Relaxed crystal structures

Li2IrSn2 (I41/amd), relaxed in r2SCAN:
{"group": "I4_1/amd", "origin": 2, "cell": {"a": 4.517, "c": 19.11}, "sites": [["Li", "8e", 0, 0.25, 0.0394], ["Ir", "4a", 0, 0.75, 0.125], ["Sn", "8e", 0, 0.25, 0.1903]]}

NiRh2Sn2 (P-6m2), relaxed in r2SCAN:
{"group": "P-6m2", "cell": {"a": 4.185, "c": 5.509}, "sites": [["Rh", "2g", 0, 0, 0.2506], ["Sn", "1c", "1/3", "2/3", 0], ["Sn", "1f", "2/3", "1/3", 0.5], ["Ni", "1e", "2/3", "1/3", 0]]}

Ir2ZnSn2 (P-3m1), relaxed in r2SCAN:
{"group": "P-3m1", "cell": {"a": 4.361, "c": 5.49}, "sites": [["Zn", "1a", 0, 0, 0], ["Ir", "2d", "1/3", "2/3", 0.167], ["Sn", "2d", "1/3", "2/3", 0.6617]]}

ScIr2Sn2 (P-3m1), relaxed in r2SCAN:
{"group": "P-3m1", "cell": {"a": 4.541, "c": 5.438}, "sites": [["Sc", "1a", 0, 0, 0], ["Ir", "2d", "1/3", "2/3", 0.1724], ["Sn", "2d", "1/3", "2/3", 0.6626]]}

TiIr2Sn2 (P-3m1), relaxed in r2SCAN:
{"group": "P-3m1", "cell": {"a": 4.401, "c": 5.521}, "sites": [["Ti", "1a", 0, 0, 0], ["Ir", "2d", "1/3", "2/3", 0.1582], ["Sn", "2d", "1/3", "2/3", 0.6587]]}

TiCo2Sn2 (P-3m1), relaxed in r2SCAN:
{"group": "P-3m1", "cell": {"a": 4.204, "c": 5.297}, "sites": [["Ti", "1a", 0, 0, 0], ["Co", "2d", "1/3", "2/3", 0.1499], ["Sn", "2d", "1/3", "2/3", 0.6653]]}

MgNi2Sn2 (P-3m1), relaxed in r2SCAN:
{"group": "P-3m1", "cell": {"a": 4.417, "c": 5.095}, "sites": [["Mg", "1a", 0, 0, 0], ["Ni", "2d", "1/3", "2/3", 0.1622], ["Sn", "2d", "1/3", "2/3", 0.6668]]}

SrIr2Sn2 (P4/nmm), relaxed in r2SCAN:
{"group": "P4/nmm", "origin": 2, "cell": {"a": 4.499, "c": 10.975}, "sites": [["Sr", "2c", 0.25, 0.25, 0.2563], ["Sn", "2a", 0.75, 0.25, 0], ["Ir", "2c", 0.25, 0.25, 0.8693], ["Ir", "2b", 0.75, 0.25, 0.5], ["Sn", "2c", 0.25, 0.25, 0.6275]]}
